Relaxed structures from a DFT study of P on W's site at the 1/2⟨111⟩ edge dislocation in W (Im-3m)

They can include metastable forms and reference structures, such as a clean host or a free molecule. Learned potentials proposed many of the starting structures, and made any amorphous part.

The defect in the dipole's cell (PW608), relaxed in PBEsol with the first 428 atoms held:
609
Lattice="39.8148 0 0 0.4843 31.2347 -2.5757 0 0 7.7272" pbc="T T T"
W 19.298 15.622 -1.289
W 0.711 15.689 -1.291
W 3.355 15.82 -1.294
W 16.659 15.759 -1.286
W 6.01 15.929 -1.294
W 14.012 15.882 -1.284
W 8.679 15.984 -1.291
W 11.351 15.967 -1.287
W 3.272 20.339 -1.292
W 16.762 20.297 -1.286
W 5.967 20.417 -1.292
W 11.377 20.444 -1.288
W 14.076 20.389 -1.286
W 8.672 20.455 -1.29
W 3.152 24.807 -1.289
W 16.925 24.777 -1.291
W 5.909 24.88 -1.291
W 8.663 24.918 -1.29
W 11.415 24.911 -1.289
W 14.168 24.861 -1.289
W 19.92 29.047 -1.291
W 40.011 29.091 -1.287
W 3.028 29.21 -1.289
W 17.08 29.177 -1.29
W 5.849 29.31 -1.29
W 14.257 29.289 -1.29
W 8.653 29.368 -1.291
W 11.45 29.361 -1.29
W 5.374 9.097 -0.057
W 7.901 9.272 -0.063
W 0.574 0.068 -0.001
W 17.627 0.074 -0.002
W 3.426 0.197 -0.001
W 14.772 0.211 -0.003
W 6.273 0.311 -0.003
W 11.928 0.324 0
W 9.102 0.365 -0.002
W 26.237 4.12 -0.001
W 29.012 4.095 0
W 31.789 4.123 0.001
W 23.455 4.192 0
W 34.573 4.195 0
W 20.657 4.295 0.002
W 37.372 4.295 -0.003
W 0.37 4.408 -0.006
W 17.84 4.415 0.005
W 3.21 4.536 -0.01
W 14.991 4.553 0.006
W 6.105 4.687 -0.01
W 12.079 4.715 -0.001
W 9.093 4.819 0
W 23.569 8.638 -0.002
W 26.292 8.576 -0.002
W 29.019 8.553 -0.001
W 31.748 8.574 0.001
W 34.474 8.634 0.002
W 20.855 8.729 0.001
W 37.193 8.722 -0.002
W 18.154 8.838 0.008
W 39.901 8.827 -0.008
W 2.76 8.949 -0.023
W 15.489 8.968 0.026
W 10.375 9.293 0.041
W 37.052 13.234 0.002
W 21.007 13.252 -0.003
W 18.364 13.384 -0.001
W 39.701 13.363 0
W 2.523 13.502 -0.004
W 15.731 13.528 0.002
W 5.157 13.643 -0.005
W 7.801 13.742 -0.004
W 13.098 13.666 0.002
W 10.452 13.753 0
W 18.472 17.949 0.001
W 2.43 18.047 -0.005
W 5.097 18.148 -0.005
W 15.82 18.071 0.002
W 7.779 18.21 -0.003
W 10.468 18.217 0
W 13.151 18.166 0.002
W 18.644 22.481 -0.005
W 2.308 22.552 -0.002
W 5.031 22.632 -0.004
W 15.933 22.578 -0.001
W 7.758 22.681 -0.003
W 10.486 22.687 -0.001
W 13.212 22.651 0
W 18.875 26.91 -0.005
W 2.158 26.983 0
W 16.072 27.02 -0.002
W 4.952 27.076 -0.002
W 7.733 27.134 -0.003
W 10.508 27.145 -0.002
W 13.285 27.104 -0.001
W 21.919 31.124 0
W 36.119 31.087 -0.002
W 38.972 31.217 -0.001
W 12.895 9.13 0.063
W 7.845 6.914 1.249
W 25.276 1.925 1.288
W 28.078 1.872 1.288
W 30.875 1.887 1.288
W 22.458 2.027 1.288
W 33.685 1.962 1.288
W 36.509 2.071 1.286
W 19.623 2.152 1.289
W 39.346 2.193 1.285
W 2.385 2.325 1.284
W 16.77 2.29 1.288
W 13.895 2.44 1.286
W 5.261 2.468 1.286
W 8.141 2.579 1.282
W 11.014 2.568 1.288
W 28.098 6.325 1.287
W 30.85 6.332 1.288
W 22.591 6.436 1.289
W 25.346 6.362 1.287
W 33.605 6.383 1.288
W 19.829 6.534 1.292
W 36.365 6.465 1.286
W 17.058 6.646 1.3
W 39.13 6.564 1.281
W 2.091 6.674 1.271
W 4.908 6.789 1.259
W 14.248 6.765 1.31
W 11.331 6.902 1.325
W 25.418 10.831 1.284
W 28.12 10.79 1.286
W 30.826 10.796 1.288
W 33.528 10.847 1.29
W 22.728 10.913 1.284
W 36.219 10.936 1.29
W 20.054 11.022 1.287
W 38.894 11.047 1.287
W 17.401 11.149 1.293
W 1.731 11.175 1.279
W 4.355 11.326 1.27
W 14.775 11.3 1.302
W 6.958 11.479 1.267
W 9.565 11.543 1.288
W 12.173 11.461 1.306
W 20.178 15.576 1.285
W 1.592 15.734 1.284
W 17.539 15.714 1.289
W 14.896 15.844 1.292
W 4.239 15.86 1.281
W 12.24 15.945 1.29
W 6.899 15.955 1.283
W 9.57 15.986 1.287
W 1.483 20.271 1.284
W 17.653 20.261 1.288
W 4.169 20.369 1.283
W 6.868 20.435 1.285
W 12.278 20.431 1.289
W 14.973 20.361 1.29
W 9.574 20.457 1.287
W 1.309 24.746 1.289
W 17.845 24.745 1.283
W 4.072 24.835 1.286
W 15.086 24.836 1.286
W 6.828 24.898 1.285
W 9.58 24.921 1.286
W 12.332 24.899 1.287
W 20.871 29.001 1.285
W 1.141 29.131 1.288
W 18.025 29.135 1.285
W 3.97 29.246 1.286
W 6.786 29.336 1.285
W 12.383 29.343 1.285
W 15.196 29.255 1.286
W 9.586 29.374 1.285
W 3.644 8.994 2.544
W 6.228 9.16 2.504
W 8.746 9.3 2.54
W 18.579 0.028 2.575
W 1.525 0.112 2.575
W 4.377 0.238 2.574
W 15.724 0.166 2.573
W 7.218 0.338 2.571
W 12.874 0.291 2.574
W 10.042 0.362 2.574
W 27.163 4.106 2.575
W 29.937 4.099 2.576
W 32.716 4.143 2.576
W 24.384 4.164 2.575
W 35.505 4.226 2.575
W 21.591 4.258 2.577
W 38.308 4.331 2.572
W 1.313 4.449 2.568
W 18.781 4.373 2.579
W 15.946 4.505 2.583
W 4.167 4.583 2.566
W 7.089 4.737 2.574
W 13.058 4.661 2.581
W 10.076 4.81 2.566
W 24.476 8.614 2.573
W 27.2 8.563 2.574
W 29.928 8.555 2.576
W 32.656 8.59 2.577
W 21.758 8.696 2.575
W 35.381 8.661 2.577
W 19.052 8.8 2.581
W 38.098 8.755 2.572
W 0.982 8.865 2.564
W 16.375 8.921 2.593
W 13.754 9.07 2.625
W 11.222 9.255 2.642
W 21.891 13.211 2.572
W 19.244 13.339 2.574
W 37.936 13.276 2.577
W 0.766 13.408 2.574
W 16.608 13.479 2.577
W 3.401 13.55 2.571
W 13.976 13.623 2.578
W 6.037 13.683 2.571
W 11.336 13.732 2.577
W 8.685 13.758 2.573
W 19.353 17.905 2.576
W 0.66 17.966 2.572
W 16.705 18.033 2.577
W 3.317 18.084 2.57
W 14.043 18.138 2.578
W 5.99 18.174 2.571
W 8.675 18.219 2.573
W 11.364 18.205 2.576
W 16.838 22.548 2.574
W 3.215 22.581 2.572
W 14.12 22.63 2.576
W 5.939 22.653 2.572
W 8.667 22.688 2.573
W 11.395 22.68 2.575
W 19.814 26.871 2.57
W 40.102 26.911 2.577
W 3.09 27.016 2.574
W 17.005 26.986 2.572
W 5.88 27.1 2.573
W 8.658 27.144 2.573
W 11.433 27.137 2.574
W 14.212 27.08 2.574
W 22.871 31.078 2.576
W 37.07 31.13 2.574
W 20.015 31.216 2.575
W 3.022 6.712 3.841
W 5.87 6.835 3.829
W 5.223 11.382 3.842
W 7.826 11.514 3.846
W 26.212 1.9 3.864
W 29.01 1.869 3.864
W 31.81 1.906 3.864
W 23.399 1.989 3.863
W 34.625 1.996 3.863
W 20.57 2.109 3.864
W 37.454 2.111 3.861
W 0.48 2.236 3.86
W 17.724 2.243 3.864
W 3.342 2.372 3.86
W 14.856 2.39 3.862
W 6.223 2.512 3.862
W 11.973 2.532 3.86
W 9.099 2.584 3.859
W 26.263 6.345 3.862
W 29.015 6.322 3.863
W 31.768 6.345 3.864
W 23.51 6.408 3.863
W 34.524 6.407 3.863
W 20.75 6.499 3.866
W 37.286 6.497 3.86
W 0.238 6.599 3.854
W 17.984 6.607 3.872
W 15.193 6.724 3.884
W 8.96 6.919 3.85
W 12.319 6.864 3.899
W 26.318 10.813 3.861
W 29.022 10.786 3.862
W 31.728 10.808 3.864
W 23.624 10.882 3.859
W 34.427 10.874 3.866
W 20.943 10.983 3.861
W 37.113 10.971 3.865
W 18.283 11.105 3.866
W 39.78 11.088 3.86
W 2.609 11.222 3.852
W 15.648 11.246 3.874
W 13.041 11.413 3.883
W 10.437 11.53 3.874
W 39.646 15.643 3.862
W 18.419 15.668 3.863
W 2.473 15.778 3.858
W 15.778 15.802 3.867
W 5.124 15.897 3.857
W 13.127 15.916 3.867
W 7.788 15.974 3.86
W 10.46 15.981 3.864
W 18.542 20.222 3.863
W 2.377 20.306 3.859
W 15.868 20.331 3.865
W 5.068 20.395 3.859
W 7.77 20.447 3.861
W 13.178 20.412 3.865
W 10.476 20.453 3.863
W 18.767 24.71 3.857
W 2.231 24.778 3.863
W 16.005 24.808 3.861
W 4.99 24.859 3.861
W 7.746 24.911 3.861
W 10.498 24.919 3.862
W 13.25 24.882 3.862
W 39.063 29.049 3.864
W 18.971 29.092 3.86
W 2.086 29.171 3.863
W 16.137 29.217 3.861
W 4.91 29.28 3.861
W 13.319 29.319 3.861
W 7.72 29.356 3.861
W 10.518 29.371 3.861
W 16.676 0.12 5.149
W 5.325 0.277 5.149
W 13.822 0.253 5.149
W 8.161 0.356 5.148
W 36.438 4.259 5.149
W 39.246 4.369 5.146
W 2.259 4.491 5.142
W 5.133 4.634 5.141
W 11.078 4.768 5.137
W 25.384 8.593 5.149
W 39.001 8.79 5.146
W 1.873 8.905 5.135
W 4.513 9.043 5.108
W 7.064 9.223 5.073
W 22.777 13.173 5.147
W 20.125 13.295 5.148
W 1.645 13.455 5.149
W 4.278 13.598 5.146
W 6.918 13.717 5.147
W 1.544 18.008 5.147
W 4.206 18.118 5.146
W 6.884 18.195 5.147
W 17.742 22.515 5.148
W 4.122 22.608 5.147
W 6.848 22.669 5.148
W 17.939 26.949 5.147
W 6.806 27.119 5.148
W 9.583 27.148 5.149
W 15.141 27.052 5.149
W 39.438 0.025 5.15
W 2.475 0.155 5.151
W 10.984 0.347 5.151
W 25.311 4.14 5.151
W 28.088 4.098 5.151
W 30.863 4.108 5.152
W 22.524 4.224 5.152
W 33.644 4.167 5.151
W 19.72 4.334 5.154
W 16.896 4.459 5.158
W 14.028 4.606 5.156
W 8.095 4.783 5.159
W 28.11 8.556 5.15
W 30.838 8.562 5.152
W 33.565 8.611 5.153
W 22.663 8.666 5.15
W 36.287 8.69 5.151
W 19.952 8.763 5.154
W 17.263 8.878 5.163
W 14.616 9.017 5.187
W 12.057 9.2 5.225
W 9.556 9.3 5.156
W 38.819 13.319 5.152
W 17.486 13.431 5.151
W 14.854 13.577 5.154
W 12.218 13.703 5.154
W 9.568 13.762 5.15
W 17.589 17.992 5.153
W 14.932 18.106 5.154
W 9.572 18.221 5.15
W 12.259 18.189 5.153
W 1.403 22.52 5.151
W 15.027 22.606 5.151
W 9.577 22.69 5.15
W 12.304 22.668 5.151
W 1.223 26.947 5.152
W 4.022 27.047 5.15
W 12.358 27.123 5.15
W 23.822 31.034 5.152
W 20.968 31.17 5.151
W 38.021 31.173 5.15
W 27.145 1.883 6.44
W 29.943 1.875 6.44
W 32.746 1.932 6.439
W 24.338 1.955 6.439
W 35.567 2.032 6.438
W 21.515 2.067 6.44
W 18.675 2.197 6.44
W 38.399 2.151 6.436
W 1.431 2.28 6.436
W 15.814 2.339 6.439
W 4.301 2.42 6.437
W 12.933 2.49 6.436
W 7.182 2.55 6.436
W 10.057 2.582 6.439
W 27.181 6.332 6.438
W 29.933 6.325 6.439
W 24.428 6.383 6.439
W 32.686 6.362 6.44
W 35.444 6.435 6.438
W 21.671 6.467 6.441
W 38.208 6.53 6.435
W 1.163 6.636 6.426
W 18.907 6.569 6.446
W 3.961 6.749 6.413
W 6.849 6.882 6.393
W 27.219 10.799 6.437
W 29.924 10.788 6.439
W 32.629 10.825 6.441
W 21.835 10.947 6.436
W 24.52 10.855 6.435
W 35.324 10.903 6.442
W 38.005 11.008 6.439
W 0.849 11.131 6.433
W 19.167 11.063 6.44
W 16.523 11.196 6.447
W 3.483 11.273 6.424
W 6.089 11.435 6.417
W 8.694 11.537 6.429
W 16.128 6.685 6.456
W 13.293 6.811 6.466
W 10.273 6.922 6.451
W 13.906 11.357 6.457
W 11.304 11.501 6.455
W 29.91 19.694 -1.284
W 27.305 19.753 -1.322
W 32.517 19.795 -1.257
W 24.707 19.902 -1.315
W 35.115 19.968 -1.27
W 22.086 20.056 -1.301
W 37.745 20.113 -1.281
W 0.59 20.235 -1.289
W 19.435 20.183 -1.291
W 28.28 24.311 -1.306
W 31.709 24.342 -1.258
W 25.301 24.436 -1.313
W 34.612 24.487 -1.265
W 22.472 24.559 -1.308
W 37.422 24.606 -1.275
W 0.385 24.713 -1.285
W 19.691 24.673 -1.296
W 28.536 28.655 -1.287
W 31.398 28.676 -1.283
W 25.661 28.758 -1.284
W 34.279 28.811 -1.288
W 22.78 28.905 -1.289
W 37.155 28.958 -1.287
W 26.582 22.052 -0.086
W 29.024 13.023 -0.002
W 31.712 13.049 0.001
W 23.664 13.141 -0.004
W 26.337 13.059 -0.005
W 34.39 13.123 0.003
W 29.03 17.479 -0.005
W 31.678 17.529 0.01
W 26.388 17.554 -0.009
W 34.318 17.645 0.007
W 23.752 17.68 -0.007
W 21.116 17.818 -0.003
W 36.951 17.789 0.003
W 39.592 17.924 -0.002
W 29.076 21.931 -0.019
W 24.01 22.237 -0.037
W 36.714 22.339 0.021
W 21.347 22.368 -0.016
W 39.408 22.453 0.004
W 30.468 26.419 0.007
W 27.509 26.472 0.015
W 24.567 26.64 -0.004
W 33.436 26.594 0.006
W 36.322 26.745 0.007
W 21.699 26.785 -0.009
W 39.16 26.872 0.003
W 27.611 30.895 0
W 30.434 30.88 0.002
W 24.771 30.993 0.001
W 33.264 30.959 0.002
W 31.538 22.004 0.064
W 34.077 22.195 0.05
W 25.471 15.336 1.282
W 28.136 15.264 1.284
W 30.808 15.27 1.289
W 33.471 15.347 1.291
W 22.821 15.448 1.282
W 36.124 15.465 1.291
W 38.765 15.599 1.287
W 28.174 19.708 1.255
W 30.766 19.746 1.32
W 25.578 19.853 1.262
W 33.365 19.866 1.317
W 22.966 20.011 1.272
W 35.982 20.024 1.303
W 20.32 20.143 1.283
W 38.629 20.156 1.292
W 26.284 24.381 1.255
W 32.692 24.391 1.319
W 23.405 24.52 1.265
W 35.556 24.527 1.311
W 20.616 24.636 1.277
W 38.35 24.643 1.297
W 29.49 28.645 1.29
W 26.62 28.715 1.29
W 32.357 28.714 1.289
W 23.737 28.857 1.287
W 35.241 28.862 1.289
W 38.109 29.003 1.289
W 29.486 24.237 1.35
W 27.521 22.027 2.485
W 24.904 22.19 2.521
W 27.231 13.04 2.573
W 29.92 13.025 2.575
W 24.554 13.11 2.571
W 32.606 13.069 2.578
W 35.279 13.159 2.579
W 27.264 17.515 2.57
W 29.914 17.486 2.575
W 24.628 17.635 2.568
W 32.562 17.555 2.58
W 35.195 17.694 2.58
W 21.994 17.773 2.571
W 37.83 17.835 2.576
W 34.924 22.248 2.612
W 22.247 22.328 2.555
W 19.553 22.444 2.568
W 37.604 22.378 2.588
W 0.494 22.488 2.578
W 28.497 26.429 2.59
W 31.467 26.473 2.577
W 25.531 26.589 2.569
W 34.403 26.645 2.582
W 22.649 26.74 2.567
W 37.273 26.791 2.582
W 28.553 30.88 2.576
W 31.374 30.898 2.58
W 25.721 30.953 2.577
W 34.213 30.997 2.576
P 29.894 21.9 2.661
W 32.281 22.089 2.652
W 29.051 19.715 3.841
W 26.451 19.809 3.828
W 23.843 19.962 3.841
W 27.233 24.349 3.833
W 24.348 24.48 3.835
W 21.541 24.598 3.848
W 26.359 15.308 3.858
W 29.026 15.259 3.861
W 31.698 15.287 3.866
W 23.703 15.407 3.857
W 34.357 15.383 3.868
W 21.06 15.535 3.86
W 37.004 15.51 3.866
W 31.644 19.747 3.892
W 34.242 19.917 3.883
W 21.205 20.1 3.854
W 36.862 20.071 3.872
W 39.517 20.196 3.864
W 30.646 24.266 3.873
W 33.652 24.435 3.889
W 36.491 24.567 3.879
W 39.275 24.678 3.869
W 27.579 28.674 3.865
W 30.444 28.654 3.871
W 24.697 28.807 3.864
W 33.319 28.761 3.865
W 36.2 28.911 3.864
W 21.823 28.954 3.862
W 28.127 13.03 5.149
W 25.444 13.08 5.146
W 28.15 17.501 5.141
W 25.507 17.592 5.141
W 22.873 17.727 5.144
W 20.237 17.863 5.15
W 28.265 21.962 5.089
W 25.742 22.132 5.079
W 23.13 22.283 5.119
W 20.45 22.406 5.141
W 23.602 26.693 5.144
W 20.755 26.828 5.145
W 30.816 13.033 5.152
W 33.499 13.094 5.154
W 36.166 13.195 5.154
W 30.798 17.494 5.157
W 33.437 17.601 5.156
W 36.072 17.741 5.154
W 38.71 17.88 5.151
W 30.719 21.938 5.215
W 33.224 22.127 5.212
W 35.827 22.295 5.175
W 38.506 22.417 5.159
W 29.484 26.402 5.152
W 26.504 26.539 5.155
W 32.449 26.527 5.153
W 35.364 26.697 5.157
W 38.218 26.833 5.156
W 26.666 30.922 5.151
W 29.491 30.874 5.153
W 32.317 30.924 5.155
W 35.164 31.04 5.151
W 27.245 15.28 6.435
W 29.918 15.262 6.438
W 32.587 15.312 6.443
W 24.586 15.37 6.431
W 35.241 15.423 6.444
W 21.94 15.49 6.435
W 37.885 15.554 6.44
